Relaxed structures from a DFT study of Y on Ga's site at the intrinsic stacking fault on (111) in GaAs (F-43m)

They can include metastable forms, forms that only their symmetry keeps from distorting, and reference structures, such as a clean host or a free molecule. Many lattices were held, and may come from another functional. Learned potentials proposed many of the starting structures, and made any amorphous part.

A periodic cell with the fault and a point defect at one site (96 As, 95 Ga and 1 Y atoms), relaxed in r2SCAN:
192
Lattice="12.0318 -6.9465 0 0 13.8931 0 0 0 26.2312" pbc="T T T"
As 6.015 -3.472 2.432
As 10.032 -3.475 2.441
As 0.002 0.001 2.437
As 4.012 0.001 2.438
As 8.021 0.002 2.432
As 2.007 3.473 2.437
As 6.014 3.472 2.441
As 10.03 3.475 2.431
As 0.001 6.945 2.432
As 4.012 6.945 2.432
As 8.024 6.948 2.431
As 2.007 10.425 2.441
Ga 8.02 -4.628 3.246
Ga 10.025 -1.156 3.245
Ga 8.026 2.318 3.245
Ga 6.021 5.791 3.245
Ga 0.002 9.259 3.246
Ga 4.012 9.259 3.246
Ga 2.007 -1.151 3.261
Ga 6.018 -1.157 3.252
Ga 0.007 2.313 3.261
Ga 4.008 2.314 3.261
Ga 2.007 5.79 3.251
Ga 10.028 5.789 3.251
As 8.015 -4.626 5.697
As 2.007 -1.152 5.717
As 6.017 -1.157 5.706
As 10.019 -1.154 5.697
As 0.006 2.313 5.718
As 4.008 2.313 5.718
As 8.029 2.321 5.697
As 2.006 5.789 5.706
As 6.025 5.793 5.697
As 10.028 5.789 5.705
As 0.002 9.254 5.697
As 4.01 9.254 5.697
Ga 10.018 -5.782 6.509
Ga 8.021 -2.314 6.525
Ga 12.022 -2.309 6.509
Ga 6.028 1.165 6.509
Ga 10.028 1.158 6.519
Ga 4.023 4.637 6.509
Ga 8.024 4.633 6.525
Ga 2.007 8.103 6.525
Ga 6.017 8.105 6.519
Ga 0.002 11.567 6.509
Ga 4.012 11.566 6.509
Ga 2.007 1.158 6.567
As 8.02 -2.315 8.981
As 12.01 -2.301 8.956
As 2.006 1.157 9.04
As 6.04 1.168 8.957
As 10.026 1.158 8.972
As 4.032 4.646 8.957
As 8.022 4.632 8.981
As 12.03 4.604 8.956
As 2.005 8.103 8.981
As 6.016 8.104 8.972
As 10.003 8.116 8.956
As 4.013 11.551 8.957
Ga 10.025 -3.472 9.808
Ga 4.068 -0.033 9.759
Ga 8.029 0 9.805
Ga 12.028 0.006 9.804
Ga 2.006 3.538 9.757
Ga 6.019 3.475 9.807
Ga 10.023 3.467 9.804
Ga 8.014 6.947 9.804
Ga 11.976 6.914 9.757
Ga 4.015 6.953 9.805
Ga 2.006 10.417 9.808
Ga 6.02 10.413 9.804
As 4.247 -0.138 12.188
As 2.005 3.752 12.186
As 11.786 6.804 12.184
As 10.034 -3.48 12.278
As 8.071 -0.015 12.273
As 12.015 0.052 12.272
As 9.985 3.434 12.272
As 6.006 3.467 12.278
As 7.966 6.932 12.273
As 4.022 6.999 12.273
As 2.004 10.429 12.278
As 6.052 10.381 12.272
Y 1.999 1.157 13.003
Ga 8.027 -2.322 13.103
Ga 12 -2.24 13.104
Ga 6.094 1.145 13.105
Ga 10.024 1.157 13.117
Ga 8.011 4.626 13.103
Ga 11.979 4.565 13.105
Ga 4.04 4.706 13.105
Ga 2.003 8.113 13.102
Ga 6.013 8.104 13.118
Ga 9.943 8.09 13.104
Ga 4.059 11.513 13.105
As 4.014 -2.317 15.575
As 8.02 -2.316 15.571
As 6.018 1.153 15.575
As 10.025 1.157 15.582
As 0.001 4.635 15.574
As 4.007 4.635 15.575
As 8.02 4.631 15.572
As 12.025 4.629 15.574
As 2.004 8.103 15.571
As 6.014 8.104 15.582
As 10.022 8.099 15.574
As 2.004 1.157 15.743
Ga 6.017 -3.474 16.4
Ga 10.025 -3.474 16.389
Ga 4.029 -0.012 16.442
Ga 8.022 -0.002 16.4
Ga 2.004 3.495 16.442
Ga 6.016 3.473 16.391
Ga 10.023 3.472 16.4
Ga 0 6.948 16.399
Ga 4.009 6.948 16.4
Ga 8.019 6.945 16.4
Ga 12.012 6.935 16.442
Ga 2.004 10.419 16.39
As 10.027 -3.475 18.846
As 6.014 3.472 18.847
As 2.004 10.421 18.846
As 6.019 -3.473 18.854
As 4.031 -0.013 18.887
As 8.023 -0.004 18.855
As 2.004 3.497 18.887
As 10.021 3.472 18.854
As 0.001 6.95 18.854
As 8.017 6.943 18.855
As 12.009 6.934 18.886
As 4.008 6.95 18.855
Ga 12.03 -4.631 19.671
Ga 6.031 -1.167 19.693
Ga 10.03 -1.16 19.668
Ga 4.011 2.316 19.672
Ga 8.018 2.312 19.668
Ga 12.03 2.319 19.667
Ga 2.005 5.806 19.693
Ga 6.011 5.787 19.668
Ga 10.01 5.78 19.693
Ga 4.011 9.266 19.668
Ga 8.023 9.259 19.667
Ga 2.004 12.734 19.671
As 8.023 -4.632 22.123
As 12.031 -4.63 22.126
As 2.006 -1.159 22.126
As 6.025 -1.163 22.143
As 10.029 -1.159 22.124
As 4.013 2.316 22.126
As 8.02 2.314 22.124
As 2.005 5.799 22.142
As 6.014 5.788 22.124
As 10.018 5.784 22.142
As 0 9.264 22.123
As 4.011 9.264 22.124
Ga 10.027 -5.789 22.944
Ga 4.011 -2.315 22.944
Ga 2.006 1.158 22.939
Ga 6.017 1.158 22.945
Ga 10.027 1.158 22.939
Ga 0.001 4.631 22.944
Ga 4.011 4.632 22.944
Ga 8.014 4.627 22.949
Ga 2.006 8.114 22.95
Ga 6.016 8.105 22.939
Ga 0 11.578 22.944
Ga 8.029 -2.32 22.95
As 10.028 -5.788 25.397
As 4.011 -2.314 25.398
As 8.027 -2.318 25.402
As 2.006 1.158 25.394
As 6.016 1.158 25.398
As 10.028 1.158 25.394
As 0.002 4.63 25.398
As 4.012 4.631 25.398
As 8.018 4.629 25.402
As 2.006 8.11 25.402
As 6.017 8.105 25.394
As 0.002 11.579 25.397
Ga 6.017 -3.472 26.211
Ga 10.032 -3.475 26.219
Ga 0.002 0.001 26.214
Ga 4.011 0.001 26.214
Ga 8.022 0 26.21
Ga 2.007 3.473 26.214
Ga 6.014 3.472 26.219
Ga 10.028 3.474 26.21
Ga 0.002 6.947 26.21
Ga 4.012 6.947 26.21
Ga 8.023 6.947 26.21
Ga 2.006 10.425 26.219

A periodic cell with the fault and a point defect at one site (96 As, 95 Ga and 1 Y atoms), relaxed in r2SCAN:
192
Lattice="12.0318 -6.9465 0 0 13.8931 0 0 0 26.2312" pbc="T T T"
As 6 -3.464 2.415
As 10.027 -3.475 2.427
As 0.001 0 2.435
As 4.011 0.002 2.427
As 8.022 0 2.436
As 2.007 3.471 2.427
As 6.033 3.482 2.415
As 10.029 3.473 2.427
As 0.001 6.927 2.415
As 4.012 6.946 2.436
As 8.023 6.948 2.427
As 2.004 10.42 2.427
Ga 8.003 -4.62 3.215
Ga 2.008 -1.158 3.25
Ga 6.013 -1.154 3.248
Ga 10.027 -1.163 3.248
Ga 0.001 2.316 3.25
Ga 4.031 2.327 3.215
Ga 8.028 2.317 3.248
Ga 2.008 5.784 3.248
Ga 6.021 5.792 3.248
Ga 10.027 5.788 3.25
Ga 0.001 9.24 3.215
Ga 4.007 9.264 3.248
As 7.988 -4.611 5.658
As 2.006 -1.158 5.706
As 6.011 -1.155 5.705
As 10.027 -1.165 5.705
As 0 2.315 5.706
As 4.045 2.335 5.658
As 8.027 2.318 5.705
As 2.006 5.782 5.705
As 6.022 5.792 5.705
As 10.027 5.789 5.705
As 0.001 9.223 5.658
As 4.005 9.265 5.705
Ga 9.981 -5.762 6.466
Ga 4.01 -2.315 6.531
Ga 8.016 -2.311 6.52
Ga 2.052 1.184 6.466
Ga 6.023 1.161 6.52
Ga 10.027 1.15 6.52
Ga 0.001 4.629 6.531
Ga 4.018 4.635 6.52
Ga 8.024 4.632 6.531
Ga 2.007 8.097 6.52
Ga 6.01 8.107 6.52
Ga 0.001 11.524 6.466
As 9.822 -5.671 8.893
As 2.21 1.276 8.893
As 0 11.342 8.893
As 4.002 -2.311 8.989
As 7.985 -2.285 8.978
As 10.018 1.112 8.978
As 6.06 1.174 8.977
As 0 4.621 8.989
As 8.029 4.635 8.989
As 4.046 4.661 8.977
As 2.014 8.058 8.977
As 5.972 8.12 8.978
Ga 6.006 -3.468 9.813
Ga 9.979 -3.421 9.806
Y 0.001 0 9.82
Ga 4.079 0.015 9.806
Ga 8.021 0 9.813
Ga 10.006 3.407 9.805
Ga 2.053 3.525 9.806
Ga 6.026 3.479 9.813
Ga 0 6.935 9.813
Ga 4.011 6.946 9.813
Ga 7.953 6.961 9.805
Ga 2.026 10.353 9.806
As 6.016 -3.474 12.282
As 10.022 -3.475 12.28
As 4.01 0.004 12.281
As 8.02 0 12.28
As 2.008 3.471 12.28
As 6.014 3.472 12.282
As 10.029 3.471 12.28
As -0.001 6.947 12.282
As 4.01 6.946 12.28
As 8.021 6.95 12.28
As 2.001 10.418 12.28
As -0.001 0 12.527
Ga 4.009 -2.316 13.106
Ga 8.021 -2.314 13.109
Ga 6.016 1.156 13.109
Ga 10.023 1.157 13.109
Ga -0.001 4.631 13.106
Ga 4.009 4.632 13.109
Ga 8.02 4.63 13.106
Ga 2.006 8.103 13.109
Ga 6.014 8.102 13.109
Ga 9.994 -5.772 13.176
Ga 2.035 1.175 13.177
Ga 12.03 4.595 13.176
As 10.003 -5.775 15.629
As 4.006 -2.313 15.577
As 8.018 -2.313 15.577
As 2.028 1.171 15.629
As 6.019 1.159 15.577
As 10.025 1.154 15.577
As 0 4.626 15.577
As 4.013 4.633 15.577
As 8.025 4.633 15.576
As 2.005 8.1 15.577
As 6.012 8.106 15.577
As 0 11.551 15.629
Ga 6.013 -3.472 16.395
Ga 10.021 -3.458 16.417
Ga 0 0 16.391
Ga 4.026 -0.003 16.417
Ga 8.021 0 16.396
Ga 2.011 3.488 16.417
Ga 6.019 3.475 16.395
Ga 10.016 3.461 16.417
Ga 0 6.943 16.395
Ga 4.01 6.947 16.396
Ga 8.005 6.944 16.417
Ga 2.016 10.408 16.417
As 6.017 -3.474 18.85
As 0 0 18.847
As 6.015 3.473 18.85
As 0 6.947 18.85
As 10.026 -3.466 18.865
As 4.018 -0.004 18.865
As 8.021 0 18.851
As 2.005 3.481 18.865
As 10.02 3.469 18.865
As 4.011 6.946 18.851
As 8.014 6.942 18.865
As 2.012 10.416 18.865
Ga 8.02 -4.631 19.67
Ga 2.004 -1.157 19.668
Ga 6.022 -1.161 19.674
Ga 10.027 -1.151 19.674
Ga 0 2.314 19.668
Ga 4.012 2.316 19.67
Ga 8.015 2.312 19.674
Ga 2.006 5.796 19.674
Ga 6.01 5.785 19.674
Ga 10.028 5.79 19.668
Ga 0 9.261 19.67
Ga 4.017 9.259 19.674
As 8.022 -4.631 22.125
As 2.004 -1.157 22.12
As 6.02 -1.159 22.126
As 10.027 -1.155 22.126
As 0.001 2.313 22.12
As 4.012 2.316 22.124
As 8.02 2.313 22.126
As 2.007 5.792 22.126
As 6.014 5.788 22.126
As 10.029 5.79 22.12
As 0.001 9.262 22.125
As 4.014 9.26 22.126
Ga 10.028 -5.789 22.939
Ga 4.01 -2.315 22.932
Ga 8.024 -2.316 22.942
Ga 2.006 1.158 22.938
Ga 6.016 1.157 22.942
Ga 10.027 1.159 22.942
Ga 0.001 4.63 22.932
Ga 4.01 4.631 22.942
Ga 8.023 4.632 22.932
Ga 2.007 8.106 22.942
Ga 6.018 8.103 22.942
Ga 0.001 11.578 22.939
As 10.028 -5.789 25.392
As 4.007 -2.313 25.383
As 8.022 -2.315 25.394
As 2.006 1.157 25.392
As 6.017 1.157 25.394
As 10.027 1.157 25.394
As 0.001 4.626 25.383
As 4.012 4.631 25.394
As 8.027 4.633 25.383
As 2.007 8.104 25.394
As 6.017 8.104 25.394
As 0.001 11.578 25.392
Ga 6.01 -3.469 26.197
Ga 10.029 -3.473 26.206
Ga 0.001 0 26.211
Ga 4.011 -0.001 26.206
Ga 8.023 0 26.212
Ga 2.006 3.473 26.206
Ga 6.025 3.477 26.197
Ga 10.027 3.474 26.206
Ga 0.001 6.938 26.197
Ga 4.012 6.946 26.212
Ga 8.023 6.946 26.206
Ga 2.007 10.421 26.206

A periodic cell with the fault and a point defect at one site (96 As, 95 Ga and 1 Y atoms), relaxed in r2SCAN:
192
Lattice="12.0318 -6.9465 0 0 13.8931 0 0 0 26.2312" pbc="T T T"
As 6.02 -3.476 2.445
As 10.026 -3.475 2.442
As 0 -0.001 2.439
As 4.009 -0.001 2.442
As 8.021 -0.001 2.434
As 2.004 3.471 2.442
As 6.011 3.47 2.445
As 10.027 3.474 2.442
As 4.01 6.946 2.434
As 8.022 6.946 2.442
As 0 6.951 2.445
As 2.004 10.42 2.442
Ga 8.024 -4.633 3.263
Ga 2.004 -1.158 3.259
Ga 6.017 -1.158 3.252
Ga 10.026 -1.158 3.252
Ga 0 2.313 3.259
Ga 4.007 2.313 3.263
Ga 8.021 2.314 3.252
Ga 2.006 5.789 3.252
Ga 6.015 5.788 3.252
Ga 10.028 5.789 3.258
Ga 0 9.265 3.263
Ga 4.011 9.26 3.251
As 8.026 -4.633 5.717
As 2.004 -1.156 5.714
As 6.016 -1.156 5.704
As 10.025 -1.158 5.704
As 0 2.314 5.714
As 4.007 2.313 5.717
As 8.023 2.314 5.704
As 2.008 5.788 5.704
As 6.016 5.791 5.704
As 10.028 5.79 5.714
As 0 9.267 5.717
As 4.009 9.261 5.704
Ga 10.031 -5.791 6.54
Ga 4.013 -2.316 6.517
Ga 8.019 -2.314 6.521
Ga 2.002 1.156 6.54
Ga 6.019 1.16 6.521
Ga 10.027 1.155 6.521
Ga 0.001 4.634 6.517
Ga 4.014 4.633 6.521
Ga 8.019 4.63 6.517
Ga 2.006 8.102 6.521
Ga 6.014 8.106 6.521
Ga 0 11.583 6.539
As 10.03 -5.79 8.996
As 4.016 -2.317 8.967
As 8.017 -2.312 8.973
As 2.003 1.157 8.996
As 6.022 1.161 8.972
As 10.028 1.153 8.973
As 0.001 4.637 8.967
As 4.017 4.635 8.973
As 8.017 4.629 8.967
As 2.006 8.1 8.973
As 6.012 8.108 8.972
As 0.001 11.583 8.996
Ga 6.017 -3.473 9.803
Ga 10.027 -3.461 9.787
Ga 0.001 0.001 9.846
Ga 4.023 -0.004 9.787
Ga 8.022 0.001 9.799
Ga 2.008 3.486 9.787
Ga 6.017 3.474 9.803
Ga 10.018 3.467 9.787
Ga 0.001 6.948 9.803
Ga 4.012 6.947 9.799
Ga 8.011 6.943 9.786
Ga 2.016 10.414 9.787
As 10.026 -3.445 12.247
As 4.036 -0.012 12.247
As 2.007 3.501 12.248
As 10.005 3.459 12.247
As 7.998 6.935 12.247
As 2.029 10.406 12.247
As 6.02 -3.475 12.272
As 0.002 0.001 12.334
As 8.022 0.001 12.265
As 6.014 3.472 12.272
As 4.011 6.947 12.265
As 0 6.951 12.272
Ga 9.97 -5.755 13.05
Ga 4.016 -2.318 13.1
Ga 8.018 -2.309 13.1
Ga 2.064 1.192 13.053
Ga 6.024 1.158 13.1
Ga 10.023 1.152 13.1
Ga 0.001 4.636 13.1
Ga 4.014 4.638 13.1
Ga 8.018 4.629 13.099
Ga 2.01 8.099 13.1
Ga 6.009 8.104 13.1
Ga 0.001 11.512 13.051
As 9.778 -5.643 15.477
As 2.253 1.3 15.48
As 0.002 11.293 15.479
As 4.006 -2.312 15.569
As 7.985 -2.277 15.568
As 10.012 1.108 15.568
As 6.067 1.172 15.568
As 0.001 4.624 15.569
As 8.029 4.635 15.569
As 4.048 4.668 15.568
As 2.019 8.053 15.568
As 5.965 8.117 15.568
Y 12.03 -6.946 16.262
Ga 6.01 -3.47 16.392
Ga 9.981 -3.405 16.394
Ga 4.092 0.007 16.394
Ga 8.021 0.001 16.406
Ga 9.994 3.4 16.393
Ga 2.053 3.539 16.393
Ga 6.024 3.478 16.392
Ga 0 6.939 16.392
Ga 4.011 6.947 16.405
Ga 7.941 6.954 16.394
Ga 2.042 10.346 16.394
As 6.012 -3.472 18.849
As 6.021 3.475 18.849
As 0 6.941 18.848
As 10.027 -3.473 18.852
As 4.013 -0.001 18.852
As 8.021 0 18.859
As 2.006 3.474 18.851
As 10.026 3.472 18.851
As 4.011 6.945 18.859
As 8.021 6.945 18.851
As 2.007 10.418 18.852
As 0.002 0 19.009
Ga 8.018 -4.629 19.665
Ga 2.022 -1.167 19.714
Ga 6.016 -1.158 19.674
Ga 10.027 -1.159 19.675
Ga 0.001 2.333 19.715
Ga 4.015 2.318 19.665
Ga 8.023 2.316 19.674
Ga 2.006 5.788 19.674
Ga 6.018 5.789 19.674
Ga 10.013 5.78 19.715
Ga 0.001 9.257 19.665
Ga 4.011 9.261 19.674
As 8.021 -4.632 22.122
As 6.017 -1.161 22.13
As 10.028 -1.157 22.131
As 4.01 2.314 22.122
As 8.018 2.315 22.13
As 2.004 5.789 22.13
As 6.015 5.785 22.13
As 0 9.261 22.122
As 4.013 9.261 22.13
As 2.025 -1.17 22.159
As 0 2.337 22.16
As 10.007 5.776 22.16
Ga 10.024 -5.788 22.947
Ga 8.023 -2.317 22.944
Ga 2.008 1.158 22.946
Ga 6.014 1.155 22.944
Ga 10.026 1.159 22.944
Ga 4.009 4.629 22.944
Ga 2.006 8.105 22.943
Ga 6.018 8.102 22.944
Ga 0.001 11.574 22.946
Ga 4.025 -2.325 22.967
Ga 0 4.646 22.968
Ga 8.008 4.622 22.968
As 10.025 -5.789 25.401
As 8.022 -2.318 25.399
As 2.006 1.157 25.401
As 6.013 1.156 25.399
As 10.027 1.158 25.399
As 0 4.637 25.417
As 4.009 4.628 25.399
As 8.014 4.626 25.417
As 2.004 8.104 25.399
As 6.017 8.102 25.399
As 0 11.575 25.401
As 4.017 11.573 25.416
Ga 10.026 -3.474 26.22
Ga 4.011 -0.001 26.22
Ga 8.021 -0.001 26.212
Ga 2.006 3.472 26.22
Ga 6.01 3.468 26.224
Ga 10.027 3.472 26.219
Ga 4.01 6.945 26.212
Ga 8.021 6.946 26.22
Ga 0 6.952 26.224
Ga 2.005 10.418 26.219
Ga 6.022 10.415 26.224
Ga 0 13.892 26.216

A periodic cell with the fault and a point defect at one site (96 As, 95 Ga and 1 Y atoms), relaxed in r2SCAN:
192
Lattice="12.0318 -6.9465 0 0 13.8931 0 0 0 26.2312" pbc="T T T"
Ga 4.045 -0.019 0.057
Ga 2.007 3.511 0.057
Ga 12.001 6.927 0.057
As 6.021 -3.473 2.446
As 10.028 -3.473 2.441
As 8.025 -0.003 2.445
As 6.017 3.473 2.441
As 10.024 3.473 2.445
As 0.003 6.95 2.446
As 8.021 6.943 2.445
As 4.011 6.95 2.445
As 2.007 10.42 2.441
As 4.04 -0.016 2.497
As 2.007 3.506 2.497
As 12.006 6.931 2.497
Ga 8.025 -4.634 3.26
Ga 12.03 -4.628 3.269
Ga 6.04 -1.17 3.295
Ga 10.032 -1.157 3.26
Ga 4.016 2.318 3.268
Ga 8.021 2.313 3.26
Ga 2.008 5.814 3.295
Ga 6.015 5.789 3.26
Ga 10.007 5.777 3.294
Ga 0 9.265 3.26
Ga 4.014 9.265 3.26
Ga 2.007 12.731 3.269
As 8.023 -4.631 5.716
As 2.006 -1.159 5.723
As 6.027 -1.163 5.741
As 10.028 -1.158 5.716
As -0.001 2.317 5.722
As 4.013 2.317 5.722
As 8.021 2.315 5.715
As 2.006 5.802 5.741
As 6.016 5.789 5.715
As 10.017 5.783 5.74
As 0.001 9.264 5.716
As 4.011 9.264 5.716
Ga 10.026 -5.788 6.537
Ga 4.013 -2.316 6.538
Ga 8.031 -2.32 6.545
Ga 2.007 1.159 6.534
Ga 6.019 1.159 6.538
Ga 10.028 1.158 6.529
Ga 0 4.633 6.538
Ga 4.013 4.633 6.538
Ga 8.013 4.627 6.544
Ga 2.006 8.115 6.545
Ga 6.017 8.105 6.529
Ga 0 11.577 6.537
As 10.027 -5.787 8.989
As 4.01 -2.315 8.989
As 8.025 -2.317 8.994
As 2.006 1.159 8.986
As 6.016 1.16 8.989
As 10.026 1.159 8.981
As -0.001 4.631 8.989
As 4.012 4.631 8.989
As 8.018 4.63 8.993
As 2.005 8.11 8.994
As 6.016 8.105 8.981
As 0.001 11.578 8.989
Ga 6.016 -3.474 9.805
Ga 10.029 -3.474 9.815
Ga 0.001 0.001 9.807
Ga 4.011 0.001 9.809
Ga 8.023 0.002 9.806
Ga 12.03 0.001 9.805
Ga 2.006 3.474 9.809
Ga 6.015 3.474 9.816
Ga 10.028 3.473 9.806
Ga 4.013 6.948 9.806
Ga 8.021 6.949 9.806
Ga 2.006 10.423 9.816
As 10.024 -3.472 12.278
As 0 0.001 12.273
As 4.008 0.001 12.273
As 8.021 0.004 12.269
As 12.028 -0.001 12.269
As 2.004 3.472 12.274
As 6.016 3.474 12.278
As 10.029 3.471 12.269
As 4.013 6.945 12.269
As 8.02 6.95 12.269
As 2.005 10.419 12.278
As 6.012 10.418 12.269
Ga 4.011 -2.315 13.097
Ga 8.013 -2.312 13.087
Ga 2.003 1.158 13.101
Ga 6.014 1.157 13.096
Ga 10.025 1.158 13.099
Ga 0 4.632 13.096
Ga 4.008 4.631 13.096
Ga 8.027 4.635 13.087
Ga 12.03 4.632 13.096
Ga 2.004 8.097 13.087
Ga 6.014 8.104 13.099
Ga 10.025 8.103 13.096
As 8.005 -2.307 15.548
As 8.036 4.64 15.548
As 2.004 8.086 15.548
As 10.026 -5.787 15.56
As 12.03 -2.317 15.56
As 2.004 1.157 15.566
As 6.015 1.159 15.56
As 10.026 1.158 15.565
As 4.011 4.63 15.56
As 6.015 8.104 15.565
As 0.001 11.577 15.56
As 4.008 11.576 15.56
Ga 10.007 -3.462 16.352
Ga 4.011 -0.001 16.383
Ga 8.018 0.004 16.382
Ga 12.03 -0.004 16.383
Ga 2.005 3.475 16.383
Ga 6.034 3.484 16.351
Ga 10.031 3.474 16.382
Ga 4.012 6.942 16.382
Ga 8.024 6.95 16.382
Ga 12.03 6.946 16.384
Ga 2.005 10.398 16.352
Ga 6.011 10.42 16.383
As 9.993 -3.455 18.793
As 0 0 18.838
As 4.01 -0.001 18.837
As 8.017 0.003 18.837
As 12.031 -0.007 18.838
As 2.005 3.473 18.837
As 6.048 3.491 18.793
As 10.031 3.475 18.837
As 4.011 6.94 18.837
As 8.025 6.949 18.837
As 2.005 10.381 18.793
As 6.01 10.421 18.838
Ga 11.988 -4.606 19.599
Ga 4.054 2.34 19.599
Ga 2.006 12.684 19.599
Ga 6.015 -1.158 19.66
Ga 10.021 -1.154 19.654
Ga 8.027 2.318 19.653
Ga 12.03 2.308 19.654
Ga 2.005 5.787 19.66
Ga 6.022 5.792 19.653
Ga 10.028 5.789 19.659
Ga 4.011 9.254 19.654
Ga 8.015 9.264 19.654
As 11.83 -4.514 22.026
As 4.214 2.432 22.026
As 2.007 12.5 22.026
As 6.011 -1.156 22.118
As 9.994 -1.129 22.113
As 8.064 2.329 22.112
As 12.023 2.271 22.113
As 2.006 5.782 22.118
As 6.05 5.817 22.113
As 10.032 5.791 22.117
As 4.02 9.217 22.113
As 7.98 9.276 22.113
Ga 8.013 -2.311 22.941
Ga 11.99 -2.263 22.933
Ga 6.083 1.167 22.933
Ga 10.027 1.157 22.944
Ga 8.03 4.635 22.941
Ga 12.008 4.568 22.932
Ga 4.054 4.683 22.933
Ga 2.006 8.094 22.941
Ga 6.017 8.103 22.944
Ga 9.961 8.114 22.932
Ga 4.036 11.513 22.933
Y 2.006 1.157 22.957
As 10.028 -5.789 25.397
As 4.012 -2.316 25.397
As 8.021 -2.315 25.398
As 6.017 1.157 25.397
As 10.029 1.157 25.402
As 0.002 4.63 25.397
As 4.012 4.63 25.397
As 8.024 4.631 25.397
As 2.007 8.102 25.398
As 6.018 8.104 25.402
As 0.002 11.577 25.396
As 2.007 1.157 25.672
Ga 6.017 -3.473 26.22
Ga 10.027 -3.473 26.216
Ga 8.022 0.001 26.219
Ga 6.019 3.473 26.217
Ga 10.029 3.474 26.219
Ga 0.002 6.945 26.22
Ga 4.013 6.945 26.219
Ga 8.024 6.947 26.219
Ga 2.007 10.418 26.216
